Relaxed point defects in SrIn2Se4 (Pnma)

Each is one defect in a periodic cell, named by the atoms that it adds and removes. Nearby atoms may have rearranged, and its site needn't be the most stable one. Unless it was free, the lattice is the bulk crystal's, which may come from another functional.

Se in place of one In atom (In23Se49Sr12, charge +1), relaxed in r2SCAN+rVV10:
84
Lattice="0 -12.1785 0 -12.2341 0 0 0 0 -14.3954" pbc="T T T"
Se -4.607 -7.116 -13.957
Se -4.611 -3.03 -13.954
Se -4.595 -11.163 -13.857
Se -1.172 -11.167 -13.347
Se -1.112 -7.102 -13.309
Se -1.114 -3.05 -13.312
Se -6.977 -11.163 -12.952
In -7.134 -7.109 -13.011
In -7.137 -3.043 -13.009
In -11.458 -9.142 -12.844
In -11.449 -5.077 -12.846
In -11.458 -1.014 -12.844
Se -9.728 -11.169 -12.086
Sr -3.163 -9.113 -11.961
Se -9.705 -7.113 -12.046
Sr -3.197 -5.074 -11.996
Se -9.703 -3.045 -12.043
Sr -3.16 -1.038 -11.962
Se -6.5 -9.217 -11.301
Se -6.489 -5.076 -11.289
Se -6.5 -0.935 -11.305
Se -0.363 -9.141 -10.322
Se -0.375 -5.078 -10.329
Se -0.356 -1.01 -10.322
Sr -9.344 -9.153 -9.617
Sr -9.308 -5.077 -9.609
Sr -9.345 -0.998 -9.615
Se -3.579 -11.169 -9.53
Se -3.611 -7.119 -9.542
Se -3.603 -3.032 -9.55
In -5.342 -5.073 -8.782
In -5.288 -9.17 -8.685
In -5.29 -0.987 -8.689
In -0.966 -11.164 -8.595
In -0.982 -7.104 -8.614
In -0.978 -3.047 -8.615
Se -7.213 -11.165 -8.269
Se -7.209 -7.156 -8.336
Se -7.219 -2.994 -8.338
Se -10.692 -11.163 -7.605
Se -10.699 -7.102 -7.627
Se -10.698 -3.049 -7.625
Se -1.527 -9.132 -6.774
Se -1.541 -5.075 -6.786
Se -1.525 -1.02 -6.777
Se -4.999 -9.133 -6.062
Se -5.035 -5.071 -6.144
Se -4.997 -1.017 -6.065
In -11.247 -9.121 -5.784
In -11.261 -5.077 -5.795
In -11.246 -1.028 -5.783
In -6.915 -7.111 -5.668
In -6.913 -3.036 -5.674
In -6.905 -11.165 -5.623
Se -8.645 -5.073 -4.895
Sr -2.898 -11.163 -4.78
Se -8.639 -9.135 -4.848
Sr -2.926 -7.096 -4.783
Sr -2.921 -3.052 -4.785
Se -8.636 -1.014 -4.847
Se -11.862 -11.164 -4.081
Se -11.875 -7.097 -4.073
Se -11.873 -3.051 -4.074
Se -5.718 -11.164 -3.096
Se -5.782 -7.08 -3.125
Se -5.774 -3.061 -3.128
Sr -9.049 -11.163 -2.403
Sr -9.054 -7.097 -2.429
Sr -9.033 -3.055 -2.434
Se -2.532 -9.131 -2.331
Se -2.533 -5.072 -2.338
Se -2.532 -1.011 -2.329
In -0.761 -11.166 -1.577
In -0.782 -7.1 -1.553
In -0.78 -3.045 -1.554
In -5.134 -9.093 -1.447
In -5.127 -5.072 -1.408
In -5.137 -1.055 -1.443
Se -11.115 -9.13 -1.084
Se -11.117 -5.074 -1.089
Se -11.114 -1.023 -1.084
Se -7.615 -9.177 -0.41
Se -7.652 -5.076 -0.441
Se -7.62 -0.964 -0.403

Sr in place of one Se atom (In24Se47Sr13, charge +2), loosely relaxed in r2SCAN+rVV10:
84
Lattice="0 -12.1785 0 -12.2341 0 0 0 0 -14.3954" pbc="T T T"
Se -4.641 -11.169 -14.052
Se -4.682 -7.146 -13.954
Se -4.685 -3.007 -13.967
Se -1.209 -11.168 -13.328
Se -1.185 -7.139 -13.29
Se -1.19 -3.007 -13.289
In -7.14 -11.169 -13.089
In -7.182 -7.187 -12.992
In -7.195 -2.966 -13.03
In -11.539 -9.176 -12.916
In -11.548 -5.078 -12.888
In -11.539 -0.981 -12.923
Sr -3.228 -5.075 -12.192
Se -9.782 -3.107 -12.159
Se -9.778 -11.167 -12.087
Se -9.781 -7.057 -12.146
Sr -3.343 -9.18 -12.045
Sr -3.36 -0.98 -12.031
Se -6.613 -9.199 -11.272
Se -6.633 -0.974 -11.318
Se -6.48 -5.069 -11.171
Se -0.506 -9.166 -10.379
Se -0.511 -0.987 -10.38
Se -0.28 -5.08 -10.327
Sr -9.685 -8.947 -9.83
Sr -9.711 -1.22 -9.846
Se -3.404 -7.024 -9.67
Se -3.402 -3.143 -9.658
Sr -9.203 -5.081 -9.636
Se -3.918 -11.177 -9.364
Sr -7.055 -11.226 -9.057
In -5.172 -5.099 -8.908
In -0.513 -11.165 -8.575
In -0.814 -7.086 -8.587
In -0.806 -3.072 -8.593
In -4.802 -8.762 -8.426
Se -7.237 -7.676 -8.27
Se -7.205 -2.364 -8.271
In -4.705 -1.393 -8.342
Se -10.166 -11.171 -7.744
Se -10.566 -7.059 -7.596
Se -10.556 -3.095 -7.592
Se -1.317 -9.193 -6.853
Se -1.316 -0.961 -6.857
Se -1.489 -5.074 -6.801
Se -5.167 -5.051 -6.33
Se -4.804 -9.001 -5.906
In -7.055 -11.151 -5.799
Se -4.789 -1.122 -5.844
In -11.102 -9.077 -5.694
In -11.229 -5.081 -5.703
In -6.95 -2.953 -5.65
In -11.103 -1.081 -5.689
In -6.939 -7.164 -5.642
Se -8.623 -5.07 -4.879
Sr -2.839 -11.147 -4.789
Se -8.662 -9.043 -4.657
Sr -2.846 -7.036 -4.736
Sr -2.829 -3.106 -4.726
Se -8.666 -1.09 -4.648
Se -11.834 -11.164 -4.143
Se -11.923 -7.088 -4.063
Se -11.92 -3.068 -4.062
Se -5.77 -11.155 -3.221
Se -5.734 -7.036 -3.143
Se -5.744 -3.122 -3.146
Sr -9.073 -11.156 -2.404
Sr -9.101 -7.057 -2.362
Sr -9.092 -3.091 -2.365
Se -2.551 -1.008 -2.351
Se -2.553 -9.123 -2.346
Se -2.578 -5.069 -2.254
In -0.84 -11.157 -1.58
In -5.214 -9.154 -1.524
In -0.853 -7.108 -1.531
In -0.854 -3.025 -1.527
In -5.209 -1.001 -1.541
In -5.219 -5.078 -1.377
Se -11.19 -9.142 -1.125
Se -11.217 -5.071 -1.1
Se -11.19 -1.002 -1.128
Se -7.709 -9.126 -0.485
Se -7.708 -1.021 -0.516
Se -7.697 -5.085 -0.334

Sr in place of one Se atom (In24Se47Sr13, charge +4), loosely relaxed in r2SCAN+rVV10:
84
Lattice="0 -12.1785 0 -12.2341 0 0 0 0 -14.3954" pbc="T T T"
Se -4.602 -11.163 -14.062
Se -4.58 -7.099 -14.042
Se -4.578 -3.054 -14.043
Se -1.113 -11.168 -13.19
Se -1.109 -7.166 -13.158
Se -1.108 -2.988 -13.156
In -7.107 -11.167 -13.078
In -7.066 -7.075 -13.026
In -7.062 -3.081 -13.026
In -11.432 -9.168 -12.828
In -11.473 -5.08 -12.801
In -11.429 -0.993 -12.827
Se -9.637 -11.169 -12.09
Sr -3.263 -9.123 -12.108
Se -9.705 -7.083 -12.149
Se -9.699 -3.076 -12.15
Sr -3.264 -1.031 -12.109
Sr -3.211 -5.077 -12.042
Se -6.381 -9.126 -11.314
Se -6.467 -5.079 -11.277
Se -6.379 -1.033 -11.317
Se -0.284 -5.077 -10.276
Se -0.099 -9.308 -10.1
Se -0.096 -0.844 -10.097
Sr -9.066 -8.955 -9.881
Sr -9.062 -1.196 -9.886
Se -3.988 -11.164 -9.73
Sr -9.337 -5.074 -9.661
Se -3.462 -7.108 -9.59
Se -3.457 -3.04 -9.593
In -1.647 -11.163 -8.846
In -5.332 -8.86 -8.833
In -5.235 -5.075 -8.778
In -5.332 -1.29 -8.831
In -0.88 -7.136 -8.598
In -0.878 -3.013 -8.598
Se -7.214 -7.002 -8.285
Se -7.213 -3.148 -8.284
Se -7.975 -11.166 -8.139
Se -10.607 -7.244 -7.574
Se -10.606 -2.905 -7.57
Sr -10.971 -11.173 -7.533
Se -1.372 -9.258 -6.784
Se -1.39 -5.075 -6.798
Se -1.373 -0.896 -6.78
Se -5.051 -9.204 -6.258
Se -5.049 -0.949 -6.257
Se -4.922 -5.077 -6.147
In -11.079 -5.078 -5.915
In -6.935 -11.168 -5.703
In -6.872 -7.095 -5.637
In -6.868 -3.063 -5.636
In -11.253 -8.778 -5.323
In -11.256 -1.379 -5.317
Sr -2.948 -11.164 -4.777
Se -8.645 -9.095 -4.786
Sr -2.916 -7.099 -4.807
Se -8.615 -5.077 -4.816
Sr -2.911 -3.051 -4.806
Se -8.644 -1.059 -4.787
Se -11.75 -11.166 -4.182
Se -11.988 -6.849 -3.944
Se -11.982 -3.308 -3.936
Se -5.774 -11.163 -3.208
Se -5.727 -7.113 -3.187
Se -5.725 -3.035 -3.186
Sr -9.021 -11.165 -2.364
Se -2.511 -9.147 -2.352
Se -2.509 -0.996 -2.351
Sr -9.086 -7.084 -2.332
Se -2.553 -5.071 -2.283
Sr -9.081 -3.067 -2.331
In -0.833 -11.164 -1.457
In -5.156 -9.135 -1.48
In -5.143 -5.077 -1.47
In -5.154 -1.014 -1.48
In -0.884 -7.119 -1.397
In -0.885 -3.027 -1.394
Se -11.186 -9.159 -1.1
Se -11.185 -0.993 -1.099
Se -11.207 -5.076 -1.002
Se -7.635 -5.078 -0.457
Se -7.646 -9.115 -0.434
Se -7.644 -1.038 -0.434

Sr in place of one Se atom (In24Se47Sr13, charge -2), loosely relaxed in r2SCAN+rVV10:
84
Lattice="0 -12.1785 0 -12.2341 0 0 0 0 -14.3954" pbc="T T T"
Se -4.592 -7.098 -13.983
Se -4.574 -11.161 -13.926
Se -4.585 -3.05 -13.947
Se -1.146 -11.165 -13.334
Se -1.176 -3.038 -13.29
Se -1.173 -7.119 -13.248
In -7.1 -11.173 -13.02
In -7.097 -7.088 -13.024
In -7.1 -3.062 -13.011
In -11.496 -1.032 -12.871
In -11.505 -9.124 -12.845
In -11.504 -5.063 -12.809
Se -9.725 -11.18 -12.153
Se -9.713 -7.078 -12.125
Se -9.712 -3.083 -12.117
Sr -3.229 -5.08 -11.976
Sr -3.236 -9.173 -11.947
Sr -3.228 -0.98 -11.941
Se -6.498 -9.101 -11.353
Se -6.501 -5.085 -11.298
Se -6.487 -1.05 -11.342
Se -0.381 -9.214 -10.353
Se -0.372 -1.021 -10.389
Se -0.357 -5.115 -10.329
Sr -9.313 -9.089 -9.86
Sr -9.289 -1.099 -9.829
Se -3.6 -7.109 -9.574
Sr -9.316 -5.107 -9.646
Se -3.606 -3.066 -9.596
Se -3.682 -11.154 -9.509
In -5.374 -9.178 -8.832
In -5.339 -5.074 -8.758
In -5.362 -0.984 -8.824
In -0.982 -7.198 -8.658
In -0.998 -3.041 -8.673
Se -7.465 -11.161 -8.608
In -12.132 -11.269 -8.427
Se -7.24 -7.113 -8.33
Se -7.246 -3.061 -8.332
Se -10.688 -7.268 -7.656
Se -10.666 -3.042 -7.738
Se -1.694 -0.979 -6.94
Se -1.484 -9.211 -6.796
Se -1.495 -5.121 -6.837
Sr -9.452 -11.108 -6.438
Se -4.905 -9.005 -6.216
Se -4.926 -1.12 -6.199
Se -5.018 -5.073 -6.132
In -11.166 -5.043 -5.955
In -6.918 -7.111 -5.666
In -6.931 -2.975 -5.651
In -11.552 -1.225 -5.726
In -6.572 -11.164 -5.573
In -11.565 -8.75 -5.381
Se -8.669 -5.06 -4.888
Sr -2.9 -11.177 -4.821
Sr -2.945 -7.063 -4.811
Sr -2.911 -3.072 -4.838
Se -8.872 -8.885 -4.666
Se -8.821 -1.255 -4.717
Se -11.889 -11.133 -4.099
Se -12.005 -3.176 -4.067
Se -12.025 -6.759 -3.93
Se -5.825 -7.117 -3.141
Se -5.729 -3.054 -3.133
Se -5.653 -11.196 -3.014
Sr -9.003 -11.182 -2.423
Se -2.582 -9.087 -2.387
Sr -9.106 -3.083 -2.379
Se -2.522 -1.051 -2.367
Sr -9.117 -7.024 -2.32
Se -2.593 -5.077 -2.295
In -0.81 -11.137 -1.574
In -0.913 -7.13 -1.46
In -5.149 -5.071 -1.461
In -0.854 -3.046 -1.527
In -5.134 -9.12 -1.412
In -5.098 -1.061 -1.392
Se -11.139 -9.089 -1.078
Se -11.141 -1.041 -1.104
Se -11.187 -5.052 -1.015
Se -7.659 -9.136 -0.459
Se -7.643 -1.035 -0.458
Se -7.647 -5.064 -0.439

Sr in place of one Se atom (In24Se47Sr13, charge +3, atomic moments summing to 0.7 μB), loosely relaxed in r2SCAN+rVV10:
84
Lattice="0 -12.1785 0 -12.2341 0 0 0 0 -14.3954" pbc="T T T"
Se -4.597 -11.163 -14.051
Se -4.571 -7.106 -14.036
Se -4.567 -3.045 -14.038
Se -1.115 -11.168 -13.219
Se -1.122 -7.149 -13.178
Se -1.115 -3.003 -13.176
In -7.101 -11.165 -13.07
In -7.068 -7.072 -13.035
In -7.064 -3.079 -13.035
In -11.442 -9.147 -12.814
In -11.471 -5.083 -12.794
In -11.435 -1.006 -12.814
Se -9.682 -3.088 -12.157
Se -9.641 -11.169 -12.103
Sr -3.248 -9.126 -12.098
Se -9.687 -7.066 -12.144
Sr -3.244 -1.027 -12.099
Sr -3.212 -5.075 -12.043
Se -6.424 -9.098 -11.326
Se -6.447 -5.076 -11.278
Se -6.412 -1.055 -11.327
Se -0.282 -5.079 -10.279
Se -0.153 -9.287 -10.17
Se -0.154 -0.874 -10.168
Sr -9.12 -8.972 -9.869
Sr -9.105 -1.179 -9.877
Se -4.163 -11.164 -9.792
Sr -9.328 -5.072 -9.67
Se -3.46 -7.104 -9.588
Se -3.455 -3.045 -9.592
In -1.814 -11.169 -8.837
In -5.347 -8.83 -8.85
In -5.249 -5.076 -8.784
In -5.337 -1.32 -8.845
In -0.864 -7.16 -8.603
In -0.861 -3 -8.598
Se -7.228 -7.005 -8.271
Se -7.224 -3.142 -8.272
Se -8.183 -11.165 -8.051
Sr -11.25 -11.185 -7.627
Se -10.593 -7.239 -7.582
Se -10.591 -2.909 -7.577
Se -1.381 -5.074 -6.802
Se -1.352 -9.186 -6.701
Se -1.352 -0.977 -6.69
Se -5.063 -9.217 -6.28
Se -5.062 -0.932 -6.275
Se -4.911 -5.077 -6.157
In -11.073 -5.08 -5.922
In -6.967 -11.166 -5.71
In -6.851 -7.092 -5.622
In -6.85 -3.061 -5.62
In -11.196 -8.777 -5.319
In -11.204 -1.383 -5.3
Sr -2.915 -11.164 -4.79
Sr -2.877 -7.097 -4.807
Se -8.596 -5.076 -4.818
Sr -2.873 -3.058 -4.805
Se -8.608 -9.071 -4.732
Se -8.606 -1.081 -4.728
Se -11.741 -11.165 -4.184
Se -11.93 -6.838 -3.933
Se -11.917 -3.326 -3.91
Se -5.746 -11.164 -3.22
Se -5.688 -7.107 -3.181
Se -5.68 -3.04 -3.184
Sr -9.016 -11.163 -2.357
Se -2.492 -9.14 -2.354
Se -2.49 -0.998 -2.354
Sr -9.068 -7.077 -2.319
Se -2.527 -5.073 -2.289
Sr -9.067 -3.073 -2.316
In -0.807 -11.161 -1.475
In -5.136 -9.143 -1.486
In -5.103 -5.076 -1.461
In -5.135 -1.007 -1.486
In -0.849 -7.112 -1.408
In -0.856 -3.031 -1.403
Se -11.166 -9.149 -1.089
Se -11.166 -1 -1.089
Se -11.17 -5.084 -0.983
Se -7.629 -9.12 -0.452
Se -7.604 -5.076 -0.469
Se -7.626 -1.028 -0.451

In in place of one Se atom (In25Se47Sr12, charge +1), loosely relaxed in r2SCAN+rVV10:
84
Lattice="0 -12.1785 0 -12.2341 0 0 0 0 -14.3954" pbc="T T T"
Se -4.592 -11.167 -13.963
Se -4.59 -3.036 -13.955
Se -4.601 -7.126 -13.94
Se -1.135 -11.168 -13.344
Se -1.135 -7.121 -13.324
Se -1.136 -3.03 -13.321
In -7.081 -11.177 -12.977
In -7.088 -3.03 -12.96
In -11.469 -9.155 -12.903
In -7.096 -7.142 -12.934
In -11.493 -5.081 -12.868
In -11.47 -1.011 -12.911
Se -9.727 -11.176 -12.111
Se -9.732 -7.09 -12.114
Sr -3.176 -5.075 -12.059
Se -9.731 -3.083 -12.127
Sr -3.19 -9.151 -12.021
Sr -3.197 -1.006 -12.021
Se -6.559 -9.177 -11.171
Se -6.467 -5.081 -11.235
Se -6.55 -1.019 -11.213
Se -0.381 -9.14 -10.359
Se -0.384 -1.017 -10.36
Se -0.326 -5.076 -10.333
Sr -9.48 -9.049 -9.762
Sr -9.477 -1.127 -9.787
Se -3.514 -7.037 -9.61
Sr -9.294 -5.081 -9.626
Se -3.52 -3.111 -9.601
Se -3.629 -11.163 -9.541
In -5.15 -8.938 -8.8
In -5.367 -5.075 -8.764
In -5.161 -1.2 -8.805
In -0.934 -11.169 -8.671
In -0.925 -7.098 -8.602
In -0.924 -3.054 -8.599
Se -7.278 -7.202 -8.283
Se -7.281 -2.947 -8.283
In -7.428 -11.244 -8.001
Se -10.362 -11.178 -7.643
Se -10.665 -7.099 -7.611
Se -10.666 -3.059 -7.608
Se -1.398 -9.2 -6.826
Se -1.514 -5.08 -6.799
Se -1.4 -0.957 -6.821
Se -4.949 -9.047 -6.187
Se -5.052 -5.069 -6.151
Se -4.958 -1.083 -6.188
In -11.155 -9.113 -5.735
In -11.234 -5.082 -5.744
In -11.156 -1.056 -5.723
In -6.921 -7.112 -5.631
In -6.921 -3.009 -5.628
In -7.041 -11.114 -5.332
Sr -2.948 -11.161 -4.861
Sr -2.909 -7.097 -4.83
Se -8.639 -5.067 -4.825
Sr -2.908 -3.049 -4.839
Se -8.697 -8.986 -4.621
Se -8.687 -1.132 -4.628
Se -11.851 -11.167 -4.11
Se -11.942 -7.094 -4.086
Se -11.943 -3.066 -4.08
Se -5.673 -11.161 -3.1
Se -5.725 -7.104 -3.129
Se -5.72 -3.052 -3.132
Se -2.542 -9.132 -2.372
Se -2.543 -1.007 -2.379
Sr -9.1 -11.162 -2.315
Sr -9.081 -7.059 -2.303
Se -2.562 -5.07 -2.343
Sr -9.068 -3.088 -2.319
In -0.826 -11.16 -1.597
In -0.836 -7.095 -1.576
In -0.837 -3.039 -1.571
In -5.134 -9.109 -1.405
In -5.153 -5.083 -1.423
In -5.133 -1.05 -1.412
Se -11.157 -9.129 -1.116
Se -11.173 -5.074 -1.095
Se -11.155 -1.02 -1.125
Se -7.638 -9.142 -0.396
Se -7.625 -5.083 -0.37
Se -7.637 -1.017 -0.412

In in place of one Se atom (In25Se47Sr12, charge +3), loosely relaxed in r2SCAN+rVV10:
84
Lattice="0 -12.1785 0 -12.2341 0 0 0 0 -14.3954" pbc="T T T"
Se -4.596 -11.165 -14.016
Se -4.599 -7.091 -14.005
Se -4.595 -3.066 -14.004
Se -1.115 -11.166 -13.268
Se -1.119 -7.133 -13.239
Se -1.116 -3.016 -13.236
In -7.103 -11.167 -13.032
In -7.1 -7.091 -13.006
In -7.098 -3.069 -13.009
In -11.445 -9.149 -12.866
In -11.442 -1.003 -12.866
In -11.462 -5.078 -12.831
Se -9.69 -11.167 -12.086
Se -9.716 -7.099 -12.098
Se -9.711 -3.058 -12.099
Sr -3.22 -9.133 -12.035
Sr -3.206 -5.077 -12.017
Sr -3.222 -1.02 -12.037
Se -6.468 -9.136 -11.295
Se -6.499 -5.08 -11.282
Se -6.464 -1.026 -11.299
Se -0.321 -5.074 -10.303
Se -0.255 -9.204 -10.239
Se -0.242 -0.941 -10.234
Sr -9.26 -9.057 -9.766
Sr -9.252 -1.094 -9.77
Se -3.763 -11.169 -9.612
Se -3.555 -7.1 -9.577
Sr -9.342 -5.075 -9.639
Se -3.55 -3.048 -9.581
In -5.354 -8.996 -8.83
In -5.315 -5.074 -8.792
In -5.358 -1.159 -8.828
In -1.28 -11.162 -8.739
In -0.964 -7.113 -8.632
In -0.961 -3.03 -8.633
Se -7.412 -11.168 -8.259
Se -7.247 -7.071 -8.3
Se -7.25 -3.083 -8.299
Se -10.691 -7.195 -7.597
Se -10.691 -2.953 -7.592
In -9.769 -11.167 -6.829
Se -1.519 -9.216 -6.81
Se -1.475 -5.074 -6.799
Se -1.52 -0.931 -6.809
Se -4.988 -9.123 -6.207
Se -4.974 -5.082 -6.157
Se -4.984 -1.035 -6.202
In -11.174 -5.075 -5.886
In -6.891 -7.082 -5.67
In -6.885 -3.081 -5.667
In -6.649 -11.173 -5.61
In -11.447 -8.925 -5.556
In -11.446 -1.219 -5.557
Se -8.681 -9.19 -4.92
Se -8.646 -5.079 -4.854
Se -8.664 -0.965 -4.916
Sr -2.928 -11.164 -4.751
Sr -2.931 -7.086 -4.784
Sr -2.92 -3.069 -4.784
Se -11.859 -11.162 -4.079
Se -11.931 -6.964 -4.004
Se -11.92 -3.181 -4.001
Se -5.791 -7.127 -3.173
Se -5.781 -3.025 -3.174
Se -5.749 -11.168 -3.114
Sr -9.034 -11.165 -2.378
Se -2.528 -9.128 -2.354
Sr -9.072 -7.102 -2.389
Sr -9.066 -3.053 -2.384
Se -2.523 -1.019 -2.352
Se -2.571 -5.076 -2.316
In -0.818 -11.164 -1.507
In -0.855 -7.107 -1.47
In -5.175 -5.079 -1.464
In -0.852 -3.042 -1.467
In -5.131 -9.107 -1.414
In -5.128 -1.049 -1.41
Se -11.159 -9.134 -1.113
Se -11.175 -5.074 -1.057
Se -11.156 -1.014 -1.112
Se -7.646 -9.128 -0.435
Se -7.666 -5.081 -0.447
Se -7.645 -1.027 -0.434

In in place of one Se atom (In25Se47Sr12, charge +5), loosely relaxed in r2SCAN+rVV10:
84
Lattice="0 -12.1785 0 -12.2341 0 0 0 0 -14.3954" pbc="T T T"
Se -4.6 -11.164 -14.036
Se -4.596 -7.109 -14.019
Se -4.599 -3.044 -14.02
Se -1.134 -11.166 -13.181
Se -1.108 -7.167 -13.234
Se -1.109 -2.988 -13.229
In -7.104 -11.165 -13.044
In -7.089 -7.096 -12.998
In -7.09 -3.06 -13
In -11.434 -9.158 -12.893
In -11.435 -0.997 -12.893
In -11.458 -5.079 -12.849
Se -9.72 -7.104 -12.15
Se -9.716 -3.053 -12.151
Se -9.699 -11.17 -12.114
Sr -3.186 -5.078 -12.091
Sr -3.244 -9.133 -12.041
Sr -3.246 -1.02 -12.044
Se -6.513 -9.162 -11.252
Se -6.471 -5.08 -11.302
Se -6.51 -0.994 -11.254
Se -0.285 -5.074 -10.329
Se -0.274 -9.204 -10.233
Se -0.265 -0.944 -10.23
Sr -9.32 -9.029 -9.798
Sr -9.31 -1.123 -9.8
Sr -9.3 -5.074 -9.716
Se -3.842 -11.167 -9.6
Se -3.524 -7.046 -9.632
Se -3.517 -3.109 -9.638
In -5.283 -8.87 -8.894
In -5.279 -1.287 -8.898
In -1.342 -11.162 -8.779
In -5.334 -5.075 -8.819
In -0.956 -7.094 -8.668
In -0.951 -3.053 -8.673
Se -7.249 -7.07 -8.305
Se -7.25 -3.085 -8.303
Se -7.987 -11.166 -8.021
Se -10.663 -7.164 -7.643
Se -10.662 -2.965 -7.626
Se -1.53 -9.193 -6.838
Se -1.445 -5.072 -6.813
Se -1.553 -0.958 -6.843
Se -4.978 -9.123 -6.282
Se -4.963 -1.051 -6.288
Se -4.931 -5.082 -6.191
In -9.536 -11.178 -6.021
In -11.146 -5.072 -5.895
In -6.853 -7.03 -5.682
In -6.847 -3.135 -5.679
In -6.458 -11.191 -5.64
In -11.481 -8.723 -5.644
In -11.523 -1.422 -5.641
Sr -2.902 -11.164 -4.802
Se -8.645 -9.053 -4.77
Sr -2.915 -7.076 -4.784
Se -8.635 -5.076 -4.838
Sr -2.909 -3.082 -4.779
Se -8.604 -1.09 -4.76
Se -11.621 -11.171 -4.387
Se -11.934 -6.903 -3.978
Se -11.925 -3.244 -3.966
Se -5.767 -7.132 -3.19
Se -5.759 -3.018 -3.188
Se -5.745 -11.16 -3.134
Se -2.506 -9.158 -2.388
Se -2.505 -0.988 -2.385
Sr -8.981 -11.163 -2.292
Sr -9.104 -7.08 -2.314
Se -2.584 -5.073 -2.298
Sr -9.095 -3.069 -2.314
In -0.89 -7.113 -1.451
In -5.189 -5.076 -1.475
In -0.93 -11.164 -1.366
In -5.131 -9.099 -1.42
In -0.891 -3.033 -1.443
In -5.13 -1.048 -1.422
Se -11.214 -9.202 -1.168
Se -11.214 -0.948 -1.168
Se -11.209 -5.076 -1.062
Se -7.644 -9.114 -0.416
Se -7.652 -5.076 -0.437
Se -7.643 -1.037 -0.416

In in place of one Se atom (In25Se47Sr12, charge -1), relaxed in r2SCAN+rVV10:
84
Lattice="0 -12.1785 0 -12.2341 0 0 0 0 -14.3954" pbc="T T T"
Se -4.614 -11.159 -13.962
Se -4.581 -7.093 -13.956
Se -4.581 -3.051 -13.956
Se -1.164 -11.165 -13.329
Se -1.158 -7.113 -13.319
Se -1.163 -3.03 -13.314
In -7.14 -11.171 -13.016
In -7.121 -7.095 -13.009
In -7.123 -3.049 -13.017
In -11.505 -9.143 -12.877
In -11.509 -1.005 -12.872
In -11.536 -5.072 -12.84
Se -9.748 -11.168 -12.096
Se -9.775 -7.073 -12.13
Se -9.768 -3.076 -12.127
Sr -3.237 -9.125 -11.973
Sr -3.261 -1.006 -11.958
Sr -3.242 -5.062 -11.945
Se -6.572 -1.058 -11.36
Se -6.575 -9.086 -11.344
Se -6.512 -5.069 -11.277
Se -0.338 -9.144 -10.32
Se -0.419 -5.07 -10.315
Se -0.343 -0.998 -10.314
Sr -9.364 -9.006 -9.757
Sr -9.344 -1.14 -9.756
Se -3.698 -11.134 -9.628
Sr -9.354 -5.076 -9.648
Se -3.633 -7.106 -9.54
Se -3.657 -2.999 -9.518
In -1.197 -11.157 -8.745
In -5.479 -9.031 -8.738
In -5.387 -5.052 -8.718
In -5.548 -1.059 -8.676
In -1.019 -7.115 -8.593
In -1.048 -3.026 -8.593
Se -7.304 -6.991 -8.262
Se -7.338 -3.174 -8.226
In -7.345 -11.1 -8.051
Se -10.142 -11.178 -7.677
Se -10.709 -7.09 -7.652
Se -10.736 -3.054 -7.656
Se -1.34 -9.239 -6.808
Se -1.513 -5.08 -6.77
Se -1.371 -0.909 -6.813
Se -4.826 -8.985 -6.118
Se -4.985 -5.096 -6.083
Se -4.833 -1.205 -6.041
In -11.057 -9.126 -5.788
In -11.199 -5.071 -5.769
In -11.077 -1.011 -5.808
In -6.837 -7.161 -5.63
In -6.842 -3.08 -5.604
In -6.786 -11.298 -5.427
Sr -2.924 -11.17 -4.82
Sr -2.858 -7.098 -4.787
Se -8.615 -5.099 -4.812
Sr -2.843 -3.081 -4.773
Se -8.618 -9.032 -4.688
Se -8.626 -1.168 -4.677
Se -11.793 -11.165 -4.126
Se -11.904 -7.109 -4.102
Se -11.894 -3.034 -4.102
Se -5.657 -11.167 -3.071
Se -5.693 -7.093 -3.094
Se -5.689 -3.079 -3.085
Sr -9.043 -11.17 -2.414
Se -2.513 -9.145 -2.353
Sr -9.071 -7.084 -2.379
Sr -9.071 -3.094 -2.367
Se -2.507 -1.009 -2.351
Se -2.509 -5.081 -2.327
In -0.787 -11.169 -1.585
In -0.792 -7.111 -1.573
In -0.79 -3.045 -1.569
In -5.125 -9.097 -1.39
In -5.115 -5.083 -1.403
In -5.122 -1.053 -1.399
Se -11.138 -9.146 -1.105
Se -11.156 -5.08 -1.082
Se -11.137 -1.009 -1.1
Se -7.66 -9.139 -0.48
Se -7.66 -1.023 -0.496
Se -7.643 -5.085 -0.427
